Relaxed structures from a DFT study of HCHO adsorbed on hydroxylated anatase TiO2(001), with 4.7 terminal OH per nm²

They can include metastable forms and reference structures, such as a clean host or a free molecule. Learned potentials proposed many of the starting structures, and made any amorphous part.

A slab (CH14O79Ti36), relaxed in r2SCAN+rVV10 with the first 63 atoms held:
130
Lattice="11.3252 0 0 0 11.3252 0 0 0 29" pbc="T T F"
H 8.209 0.358 5
H 1.219 0.565 5.51
H 5.074 3.08 5.616
O 7.602 0.597 5.709
H 11.316 2.146 5.725
O 0.296 0.587 5.818
O 3.492 0.589 5.821
H 3.692 1.567 5.768
H 7.426 2.144 5.76
O 11.254 3.138 5.788
O 4.137 3.077 5.883
O 7.269 3.125 5.881
O 0.017 5.879 6.621
O 3.733 5.895 6.627
O 7.56 5.909 6.598
O 11.28 9.149 6.622
O 3.805 9.166 6.598
O 7.571 9.197 6.658
Ti 11.31 4.165 7.205
Ti 3.755 10.856 7.22
Ti 7.536 10.867 7.233
Ti 3.772 4.221 7.28
Ti 7.527 4.213 7.252
Ti 11.322 10.812 7.269
Ti -0.001 7.499 7.414
Ti 3.772 7.538 7.405
Ti 7.549 7.511 7.417
O 9.453 11.131 7.65
O 5.666 11.151 7.643
O 1.909 3.917 7.657
O 9.411 4.004 7.693
O 5.644 4.198 7.778
O 5.663 7.532 7.775
O 9.434 7.519 7.785
O 1.884 7.566 7.78
O 1.871 10.9 7.752
O 3.765 3.738 9.233
O 7.541 3.722 9.218
O 11.323 3.737 9.187
O 7.551 11.246 9.197
O 11.315 11.25 9.237
O 3.781 11.277 9.204
O 3.774 7.502 9.328
O 7.546 7.479 9.333
O 11.324 7.494 9.337
Ti 1.874 3.714 9.639
Ti 9.431 3.734 9.633
Ti 5.655 11.305 9.639
Ti 9.438 11.298 9.65
Ti 5.659 3.75 9.663
Ti 1.887 7.501 9.727
Ti 5.658 7.518 9.728
Ti 9.437 7.51 9.728
Ti 1.89 11.271 9.658
O 1.877 1.839 10.058
O 5.665 1.846 10.059
O 9.434 1.844 10.06
O 1.883 5.615 10.093
O 5.657 5.631 10.125
O 9.435 5.617 10.103
O 1.894 9.389 10.119
O 5.66 9.404 10.093
O 9.427 9.398 10.096
O 5.643 11.284 11.597
O 9.435 11.297 11.637
O 1.868 3.724 11.672
O 5.67 3.723 11.694
O 9.431 3.726 11.681
O 1.888 7.513 11.67
O 5.661 7.516 11.7
O 9.43 7.509 11.688
O 1.884 11.296 11.656
Ti 1.883 9.414 12.041
Ti 5.655 9.407 12.032
Ti 9.43 9.415 12.03
Ti 5.648 1.823 12.074
Ti 1.877 1.86 12.107
Ti 9.43 1.863 12.101
Ti 1.885 5.612 12.094
Ti 5.672 5.585 12.125
Ti 9.439 5.6 12.127
O 3.769 9.419 12.438
O 7.542 9.42 12.426
O 11.32 9.4 12.428
O 7.545 1.821 12.509
O 3.758 1.855 12.528
O 0.002 5.608 12.539
O 3.784 5.616 12.53
O 11.31 1.82 12.552
O 7.547 5.623 12.581
O 5.656 1.353 13.947
O 1.902 6.042 13.986
O 1.878 9.406 13.993
O 9.431 9.411 13.974
O 5.66 9.454 13.984
O 1.882 1.689 14.089
O 9.401 1.683 14.093
O 5.64 5.772 14.122
O 9.46 5.856 14.078
Ti 7.544 9.397 14.349
Ti 11.316 9.415 14.348
Ti 3.77 9.424 14.359
Ti 3.784 1.4 14.498
Ti 7.526 1.37 14.465
Ti 11.32 1.438 14.527
Ti 0.022 6.108 14.506
Ti 3.777 6.094 14.483
Ti 7.564 6.047 14.56
O 3.812 7.769 15.124
O 7.537 7.756 15.129
O 7.589 11.038 15.147
O 11.296 11.081 15.115
O 11.299 7.795 15.156
O 3.722 11.048 15.166
O 7.08 2.532 15.818
O 4.131 2.507 15.85
H 3.866 3.472 15.937
H 0.216 4.043 15.917
O 0.287 5.049 15.912
O 3.415 4.964 15.899
H 6.122 2.526 16.026
O 11.283 2.534 15.971
H 7.449 4.035 15.976
O 7.625 5.021 16.007
H 2.48 4.981 16.172
H 10.579 2.566 16.682
H 9.853 4.917 17.539
O 9.435 2.952 17.779
C 9.224 4.13 17.98
H 8.394 4.443 18.633

A slab (CH14O79Ti36), relaxed in r2SCAN+rVV10 with the first 63 atoms held:
130
Lattice="11.3252 0 0 0 11.3252 0 0 0 29" pbc="T T F"
H 8.209 0.358 5
H 1.219 0.565 5.51
H 5.074 3.08 5.616
O 7.602 0.597 5.709
H 11.316 2.146 5.725
O 0.296 0.587 5.818
O 3.492 0.589 5.821
H 3.692 1.567 5.768
H 7.426 2.144 5.76
O 11.254 3.138 5.788
O 4.137 3.077 5.883
O 7.269 3.125 5.881
O 0.017 5.879 6.621
O 3.733 5.895 6.627
O 7.56 5.909 6.598
O 11.28 9.149 6.622
O 3.805 9.166 6.598
O 7.571 9.197 6.658
Ti 11.31 4.165 7.205
Ti 3.755 10.856 7.22
Ti 7.536 10.867 7.233
Ti 3.772 4.221 7.28
Ti 7.527 4.213 7.252
Ti 11.322 10.812 7.269
Ti -0.001 7.499 7.414
Ti 3.772 7.538 7.405
Ti 7.549 7.511 7.417
O 9.453 11.131 7.65
O 5.666 11.151 7.643
O 1.909 3.917 7.657
O 9.411 4.004 7.693
O 5.644 4.198 7.778
O 5.663 7.532 7.775
O 9.434 7.519 7.785
O 1.884 7.566 7.78
O 1.871 10.9 7.752
O 3.765 3.738 9.233
O 7.541 3.722 9.218
O 11.323 3.737 9.187
O 7.551 11.246 9.197
O 11.315 11.25 9.237
O 3.781 11.277 9.204
O 3.774 7.502 9.328
O 7.546 7.479 9.333
O 11.324 7.494 9.337
Ti 1.874 3.714 9.639
Ti 9.431 3.734 9.633
Ti 5.655 11.305 9.639
Ti 9.438 11.298 9.65
Ti 5.659 3.75 9.663
Ti 1.887 7.501 9.727
Ti 5.658 7.518 9.728
Ti 9.437 7.51 9.728
Ti 1.89 11.271 9.658
O 1.877 1.839 10.058
O 5.665 1.846 10.059
O 9.434 1.844 10.06
O 1.883 5.615 10.093
O 5.657 5.631 10.125
O 9.435 5.617 10.103
O 1.894 9.389 10.119
O 5.66 9.404 10.093
O 9.427 9.398 10.096
O 5.643 11.284 11.606
O 9.448 11.296 11.639
O 1.906 3.721 11.658
O 5.67 3.724 11.695
O 9.408 3.726 11.673
O 1.861 7.507 11.686
O 5.662 7.522 11.696
O 9.431 7.51 11.687
O 1.859 11.294 11.66
Ti 5.635 9.41 12.031
Ti 9.435 9.416 12.032
Ti 5.657 1.828 12.077
Ti 1.894 1.86 12.098
Ti 9.438 1.868 12.091
Ti 1.892 5.599 12.09
Ti 5.673 5.591 12.117
Ti 9.431 5.602 12.119
Ti 1.833 9.411 12.06
O 3.743 9.419 12.436
O 7.531 9.422 12.425
O 3.773 1.823 12.519
O 7.556 1.801 12.501
O 11.322 1.851 12.529
O 0 5.563 12.515
O 3.795 5.649 12.515
O 11.296 9.39 12.481
O 7.542 5.636 12.573
O 5.675 1.453 13.976
O 1.915 5.848 14.007
O 1.848 9.428 14.012
O 5.638 9.445 13.987
O 9.415 9.404 13.979
O 9.418 1.738 14.086
O 1.902 1.793 14.082
O 5.645 5.78 14.123
O 9.452 5.851 14.061
Ti 3.723 9.431 14.342
Ti 7.508 9.411 14.335
Ti 11.253 9.392 14.441
Ti 3.794 1.431 14.509
Ti 7.553 1.399 14.464
Ti 0.023 1.5 14.501
Ti 0.029 5.994 14.482
Ti 3.787 6.077 14.483
Ti 7.564 6.064 14.557
O 0.093 7.688 15.039
O 0.058 11.168 15.007
O 3.765 7.759 15.089
O 3.722 11.07 15.14
O 7.59 11.056 15.122
O 7.555 7.781 15.152
O 4.099 2.491 15.906
O 7.199 2.526 15.88
H 3.908 3.472 15.982
O 0.157 5.015 15.96
O 3.509 4.985 15.957
O 7.638 5.074 16.01
H 6.253 2.528 16.124
O 11.295 2.469 16.087
H 0.042 4.035 16.106
H 7.565 4.082 16.05
H 2.582 4.978 16.246
O 10.178 9.437 16.568
H 9.892 7.445 16.763
H 10.972 2.043 16.887
C 9.695 8.467 17.113
H 9.046 8.601 17.992

A slab (CH14O79Ti36), relaxed in r2SCAN+rVV10 with the first 63 atoms held:
130
Lattice="11.3252 0 0 0 11.3252 0 0 0 29" pbc="T T F"
H 8.209 0.358 5
H 1.219 0.565 5.51
H 5.074 3.08 5.616
O 7.602 0.597 5.709
H 11.316 2.146 5.725
O 0.296 0.587 5.818
O 3.492 0.589 5.821
H 3.692 1.567 5.768
H 7.426 2.144 5.76
O 11.254 3.138 5.788
O 4.137 3.077 5.883
O 7.269 3.125 5.881
O 0.017 5.879 6.621
O 3.733 5.895 6.627
O 7.56 5.909 6.598
O 11.28 9.149 6.622
O 3.805 9.166 6.598
O 7.571 9.197 6.658
Ti 11.31 4.165 7.205
Ti 3.755 10.856 7.22
Ti 7.536 10.867 7.233
Ti 3.772 4.221 7.28
Ti 7.527 4.213 7.252
Ti 11.322 10.812 7.269
Ti -0.001 7.499 7.414
Ti 3.772 7.538 7.405
Ti 7.549 7.511 7.417
O 9.453 11.131 7.65
O 5.666 11.151 7.643
O 1.909 3.917 7.657
O 9.411 4.004 7.693
O 5.644 4.198 7.778
O 5.663 7.532 7.775
O 9.434 7.519 7.785
O 1.884 7.566 7.78
O 1.871 10.9 7.752
O 3.765 3.738 9.233
O 7.541 3.722 9.218
O 11.323 3.737 9.187
O 7.551 11.246 9.197
O 11.315 11.25 9.237
O 3.781 11.277 9.204
O 3.774 7.502 9.328
O 7.546 7.479 9.333
O 11.324 7.494 9.337
Ti 1.874 3.714 9.639
Ti 9.431 3.734 9.633
Ti 5.655 11.305 9.639
Ti 9.438 11.298 9.65
Ti 5.659 3.75 9.663
Ti 1.887 7.501 9.727
Ti 5.658 7.518 9.728
Ti 9.437 7.51 9.728
Ti 1.89 11.271 9.658
O 1.877 1.839 10.058
O 5.665 1.846 10.059
O 9.434 1.844 10.06
O 1.883 5.615 10.093
O 5.657 5.631 10.125
O 9.435 5.617 10.103
O 1.894 9.389 10.119
O 5.66 9.404 10.093
O 9.427 9.398 10.096
O 5.652 11.288 11.608
O 9.442 11.297 11.636
O 1.873 3.72 11.674
O 5.668 3.722 11.693
O 9.427 3.725 11.679
O 1.883 7.51 11.672
O 5.661 7.516 11.698
O 9.431 7.511 11.686
O 1.883 11.292 11.654
Ti 1.883 9.41 12.039
Ti 5.662 9.41 12.029
Ti 9.435 9.415 12.029
Ti 5.66 1.832 12.08
Ti 1.879 1.854 12.11
Ti 9.437 1.865 12.096
Ti 1.874 5.607 12.098
Ti 5.669 5.59 12.124
Ti 9.431 5.603 12.124
O 3.772 9.407 12.43
O 7.548 9.408 12.423
O 11.322 9.39 12.43
O 3.768 1.838 12.528
O 7.554 1.812 12.515
O 3.775 5.615 12.531
O 11.319 5.598 12.538
O 11.314 1.822 12.551
O 7.539 5.618 12.573
O 5.667 1.456 13.986
O 1.891 6.017 13.999
O 1.885 9.415 13.991
O 9.436 9.442 13.978
O 5.66 9.468 13.978
O 1.89 1.66 14.082
O 9.415 1.696 14.094
O 5.631 5.784 14.114
O 9.447 5.888 14.06
Ti 3.774 9.411 14.345
Ti 7.548 9.406 14.345
Ti 11.321 9.412 14.351
Ti 3.79 1.395 14.494
Ti 7.547 1.389 14.486
Ti 11.313 1.431 14.536
Ti 0.002 6.102 14.511
Ti 3.769 6.082 14.478
Ti 7.556 6.06 14.558
O 3.806 7.764 15.114
O 7.526 7.779 15.127
O 0.016 11.082 15.135
O 7.577 11.055 15.142
O 11.308 7.803 15.155
O 3.736 11.046 15.161
O 4.016 2.439 15.935
O 7.2 2.51 15.904
O 3.436 4.935 15.894
O 0.182 5.034 15.901
O 11.314 2.487 16.006
H 3.833 3.426 15.979
H 0.02 4.047 15.977
O 7.621 5.057 15.994
H 7.568 4.067 16.058
H 6.265 2.51 16.174
H 2.51 4.957 16.193
H 0.53 2.308 16.826
H 2.42 0.609 17.12
C 2.506 1.419 17.863
O 1.634 2.244 18.022
H 3.413 1.427 18.488

A slab (CH14O79Ti36), relaxed in r2SCAN+rVV10 with the first 63 atoms held:
130
Lattice="11.3252 0 0 0 11.3252 0 0 0 29" pbc="T T F"
H 8.209 0.358 5
H 1.219 0.565 5.51
H 5.074 3.08 5.616
O 7.602 0.597 5.709
H 11.316 2.146 5.725
O 0.296 0.587 5.818
O 3.492 0.589 5.821
H 3.692 1.567 5.768
H 7.426 2.144 5.76
O 11.254 3.138 5.788
O 4.137 3.077 5.883
O 7.269 3.125 5.881
O 0.017 5.879 6.621
O 3.733 5.895 6.627
O 7.56 5.909 6.598
O 11.28 9.149 6.622
O 3.805 9.166 6.598
O 7.571 9.197 6.658
Ti 11.31 4.165 7.205
Ti 3.755 10.856 7.22
Ti 7.536 10.867 7.233
Ti 3.772 4.221 7.28
Ti 7.527 4.213 7.252
Ti 11.322 10.812 7.269
Ti -0.001 7.499 7.414
Ti 3.772 7.538 7.405
Ti 7.549 7.511 7.417
O 9.453 11.131 7.65
O 5.666 11.151 7.643
O 1.909 3.917 7.657
O 9.411 4.004 7.693
O 5.644 4.198 7.778
O 5.663 7.532 7.775
O 9.434 7.519 7.785
O 1.884 7.566 7.78
O 1.871 10.9 7.752
O 3.765 3.738 9.233
O 7.541 3.722 9.218
O 11.323 3.737 9.187
O 7.551 11.246 9.197
O 11.315 11.25 9.237
O 3.781 11.277 9.204
O 3.774 7.502 9.328
O 7.546 7.479 9.333
O 11.324 7.494 9.337
Ti 1.874 3.714 9.639
Ti 9.431 3.734 9.633
Ti 5.655 11.305 9.639
Ti 9.438 11.298 9.65
Ti 5.659 3.75 9.663
Ti 1.887 7.501 9.727
Ti 5.658 7.518 9.728
Ti 9.437 7.51 9.728
Ti 1.89 11.271 9.658
O 1.877 1.839 10.058
O 5.665 1.846 10.059
O 9.434 1.844 10.06
O 1.883 5.615 10.093
O 5.657 5.631 10.125
O 9.435 5.617 10.103
O 1.894 9.389 10.119
O 5.66 9.404 10.093
O 9.427 9.398 10.096
O 5.668 11.294 11.631
O 9.427 11.289 11.63
O 1.874 3.722 11.672
O 5.624 3.723 11.677
O 9.452 3.721 11.675
O 1.881 7.514 11.668
O 5.681 7.515 11.703
O 9.427 7.506 11.691
O 1.891 11.289 11.656
Ti 1.905 9.413 12.039
Ti 9.425 9.41 12.031
Ti 5.639 1.847 12.092
Ti 1.887 1.86 12.098
Ti 9.422 1.855 12.082
Ti 1.874 5.616 12.091
Ti 5.648 5.589 12.113
Ti 9.434 5.593 12.121
Ti 5.703 9.414 12.052
O 0.006 9.392 12.429
O 3.793 9.405 12.433
O 3.751 1.801 12.539
O 7.541 1.833 12.484
O 11.319 1.784 12.519
O 3.76 5.638 12.515
O 7.534 5.567 12.547
O 11.319 5.606 12.54
O 7.568 9.4 12.475
O 5.662 1.716 14.039
O 9.418 1.679 14.045
O 1.884 6.045 13.994
O 1.9 9.403 13.999
O 9.447 9.447 13.979
O 5.687 9.46 13.994
O 1.858 1.763 14.101
O 5.606 5.692 14.1
O 9.445 5.839 14.069
Ti 0.028 9.421 14.333
Ti 3.817 9.432 14.34
Ti 7.607 9.393 14.439
Ti 0.004 1.446 14.48
Ti 3.775 1.461 14.548
Ti 7.535 1.457 14.462
Ti 7.521 5.969 14.512
Ti 0.003 6.106 14.507
Ti 3.762 6.092 14.482
O 7.415 7.675 15.004
O 7.444 11.141 15.035
O 3.836 7.771 15.105
O 0.001 11.096 15.084
O 3.767 11.083 15.119
O 11.265 7.805 15.167
O 3.394 4.993 15.917
O 0.242 5.06 15.922
O 3.872 2.453 16.003
O 7.584 2.463 16.038
O 11.106 2.543 15.966
H 0.09 4.071 15.987
O 7.61 5.041 16.015
H 3.772 3.443 16.056
H 7.634 4.051 16.099
H 2.454 5.005 16.171
H 10.225 2.489 16.363
O 8.696 9.394 16.54
H 6.902 2.224 16.68
H 8.876 7.394 16.784
C 9.134 8.413 17.103
H 9.802 8.535 17.969

A slab (CH14O79Ti36), relaxed in r2SCAN+rVV10 with the first 63 atoms held:
130
Lattice="11.3252 0 0 0 11.3252 0 0 0 29" pbc="T T F"
H 8.209 0.358 5
H 1.219 0.565 5.51
H 5.074 3.08 5.616
O 7.602 0.597 5.709
H 11.316 2.146 5.725
O 0.296 0.587 5.818
O 3.492 0.589 5.821
H 3.692 1.567 5.768
H 7.426 2.144 5.76
O 11.254 3.138 5.788
O 4.137 3.077 5.883
O 7.269 3.125 5.881
O 0.017 5.879 6.621
O 3.733 5.895 6.627
O 7.56 5.909 6.598
O 11.28 9.149 6.622
O 3.805 9.166 6.598
O 7.571 9.197 6.658
Ti 11.31 4.165 7.205
Ti 3.755 10.856 7.22
Ti 7.536 10.867 7.233
Ti 3.772 4.221 7.28
Ti 7.527 4.213 7.252
Ti 11.322 10.812 7.269
Ti -0.001 7.499 7.414
Ti 3.772 7.538 7.405
Ti 7.549 7.511 7.417
O 9.453 11.131 7.65
O 5.666 11.151 7.643
O 1.909 3.917 7.657
O 9.411 4.004 7.693
O 5.644 4.198 7.778
O 5.663 7.532 7.775
O 9.434 7.519 7.785
O 1.884 7.566 7.78
O 1.871 10.9 7.752
O 3.765 3.738 9.233
O 7.541 3.722 9.218
O 11.323 3.737 9.187
O 7.551 11.246 9.197
O 11.315 11.25 9.237
O 3.781 11.277 9.204
O 3.774 7.502 9.328
O 7.546 7.479 9.333
O 11.324 7.494 9.337
Ti 1.874 3.714 9.639
Ti 9.431 3.734 9.633
Ti 5.655 11.305 9.639
Ti 9.438 11.298 9.65
Ti 5.659 3.75 9.663
Ti 1.887 7.501 9.727
Ti 5.658 7.518 9.728
Ti 9.437 7.51 9.728
Ti 1.89 11.271 9.658
O 1.877 1.839 10.058
O 5.665 1.846 10.059
O 9.434 1.844 10.06
O 1.883 5.615 10.093
O 5.657 5.631 10.125
O 9.435 5.617 10.103
O 1.894 9.389 10.119
O 5.66 9.404 10.093
O 9.427 9.398 10.096
O 1.894 11.293 11.649
O 5.654 11.286 11.606
O 9.431 11.297 11.637
O 1.867 3.721 11.673
O 5.66 3.727 11.695
O 9.442 3.727 11.679
O 1.886 7.505 11.69
O 5.658 7.519 11.693
O 9.43 7.515 11.682
Ti 1.89 9.409 12.038
Ti 5.659 9.411 12.03
Ti 9.429 9.417 12.028
Ti 1.89 1.848 12.111
Ti 5.658 1.833 12.08
Ti 9.433 1.864 12.099
Ti 1.881 5.594 12.109
Ti 5.662 5.595 12.125
Ti 9.427 5.603 12.11
O 3.774 9.419 12.434
O 7.546 9.415 12.428
O 11.322 9.426 12.423
O 3.772 1.848 12.528
O 7.552 1.827 12.507
O 3.765 5.621 12.546
O 11.322 5.631 12.531
O 11.316 1.819 12.556
O 7.543 5.614 12.562
O 5.673 1.421 13.972
O 9.449 5.905 14.046
O 1.881 9.423 13.986
O 5.659 9.425 13.985
O 9.44 9.397 13.977
O 1.897 1.635 14.066
O 9.408 1.691 14.082
O 5.644 5.838 14.089
O 1.871 5.857 14.078
Ti 11.322 9.441 14.336
Ti 3.773 9.411 14.356
Ti 7.546 9.392 14.351
Ti 0.001 1.44 14.523
Ti 3.792 1.386 14.505
Ti 7.545 1.377 14.477
Ti 3.775 6.074 14.513
Ti 7.552 6.064 14.548
Ti 11.31 6.122 14.494
O 0.025 7.783 15.129
O 3.749 7.758 15.126
O 7.589 11.039 15.136
O 11.311 11.072 15.13
O 7.542 7.771 15.15
O 3.748 11.031 15.168
O 4.056 2.454 15.896
O 7.194 2.495 15.896
H 4.002 3.458 15.919
H 11.089 3.471 15.884
O 11.312 2.511 15.954
H 7.534 4.042 16.02
O 3.715 4.973 15.957
O 7.63 5.032 15.963
O 11.244 5.096 16.01
H 6.266 2.461 16.189
H 2.916 4.898 16.542
H 1.381 3.512 17.269
C 0.424 5.202 17.317
O 1.599 4.439 17.465
H 0.692 6.236 17.541
H 10.974 4.844 18.001

A slab (H12O78Ti36), relaxed in r2SCAN+rVV10 with the first 63 atoms held:
126
Lattice="11.3252 0 0 0 11.3252 0 0 0 29" pbc="T T F"
H 8.209 0.358 5
H 1.219 0.565 5.51
H 5.074 3.08 5.616
O 7.602 0.597 5.709
H 11.316 2.146 5.725
O 0.296 0.587 5.818
O 3.492 0.589 5.821
H 3.692 1.567 5.768
H 7.426 2.144 5.76
O 11.254 3.138 5.788
O 4.137 3.077 5.883
O 7.269 3.125 5.881
O 0.017 5.879 6.621
O 3.733 5.895 6.627
O 7.56 5.909 6.598
O 11.28 9.149 6.622
O 3.805 9.166 6.598
O 7.571 9.197 6.658
Ti 11.31 4.165 7.205
Ti 3.755 10.856 7.22
Ti 7.536 10.867 7.233
Ti 3.772 4.221 7.28
Ti 7.527 4.213 7.252
Ti 11.322 10.812 7.269
Ti -0.001 7.499 7.414
Ti 3.772 7.538 7.405
Ti 7.549 7.511 7.417
O 9.453 11.131 7.65
O 5.666 11.151 7.643
O 1.909 3.917 7.657
O 9.411 4.004 7.693
O 5.644 4.198 7.778
O 5.663 7.532 7.775
O 9.434 7.519 7.785
O 1.884 7.566 7.78
O 1.871 10.9 7.752
O 3.765 3.738 9.233
O 7.541 3.722 9.218
O 11.323 3.737 9.187
O 7.551 11.246 9.197
O 11.315 11.25 9.237
O 3.781 11.277 9.204
O 3.774 7.502 9.328
O 7.546 7.479 9.333
O 11.324 7.494 9.337
Ti 1.874 3.714 9.639
Ti 9.431 3.734 9.633
Ti 5.655 11.305 9.639
Ti 9.438 11.298 9.65
Ti 5.659 3.75 9.663
Ti 1.887 7.501 9.727
Ti 5.658 7.518 9.728
Ti 9.437 7.51 9.728
Ti 1.89 11.271 9.658
O 1.877 1.839 10.058
O 5.665 1.846 10.059
O 9.434 1.844 10.06
O 1.883 5.615 10.093
O 5.657 5.631 10.125
O 9.435 5.617 10.103
O 1.894 9.389 10.119
O 5.66 9.404 10.093
O 9.427 9.398 10.096
O 5.655 11.288 11.604
O 9.432 11.296 11.635
O 1.864 3.725 11.672
O 5.667 3.731 11.695
O 9.438 3.73 11.679
O 1.894 7.507 11.687
O 5.663 7.521 11.694
O 9.431 7.508 11.69
O 1.886 11.293 11.65
Ti 1.887 9.41 12.038
Ti 5.664 9.414 12.028
Ti 9.434 9.414 12.028
Ti 1.871 1.848 12.112
Ti 5.655 1.833 12.079
Ti 9.432 1.858 12.101
Ti 1.887 5.595 12.099
Ti 5.672 5.596 12.126
Ti 9.434 5.594 12.117
O -0.001 9.431 12.421
O 3.776 9.445 12.43
O 7.548 9.426 12.424
O 7.544 1.833 12.505
O 3.765 1.86 12.523
O 0 5.649 12.534
O 3.775 5.638 12.533
O 11.309 1.831 12.552
O 7.554 5.635 12.578
O 5.662 1.405 13.967
O 1.888 9.382 13.987
O 5.662 9.419 13.982
O 9.438 9.379 13.973
O 1.889 1.628 14.059
O 9.395 1.646 14.069
O 1.895 5.842 14.057
O 5.64 5.805 14.1
O 9.465 5.777 14.105
Ti 3.777 9.428 14.343
Ti 7.55 9.384 14.346
Ti 11.323 9.41 14.339
Ti 3.776 1.402 14.486
Ti 7.536 1.364 14.469
Ti 11.312 1.419 14.54
Ti 3.766 6.085 14.496
Ti 11.314 6.066 14.507
Ti 7.551 6.038 14.569
O 0.009 7.741 15.104
O 3.799 7.747 15.104
O 7.545 7.748 15.134
O 7.579 11.023 15.136
O 11.312 11.033 15.131
O 3.744 11.038 15.152
O 4.023 2.512 15.849
O 7.177 2.5 15.87
O 11.279 2.442 15.958
H 11.284 3.435 16.047
H 3.814 3.479 15.967
O 0.206 5.001 16.002
O 7.547 5.051 16.026
H 6.236 2.492 16.12
H 7.521 4.058 16.063
O 3.629 5.058 16.055
H 1.085 5.059 16.404
H 4.175 5.351 16.794
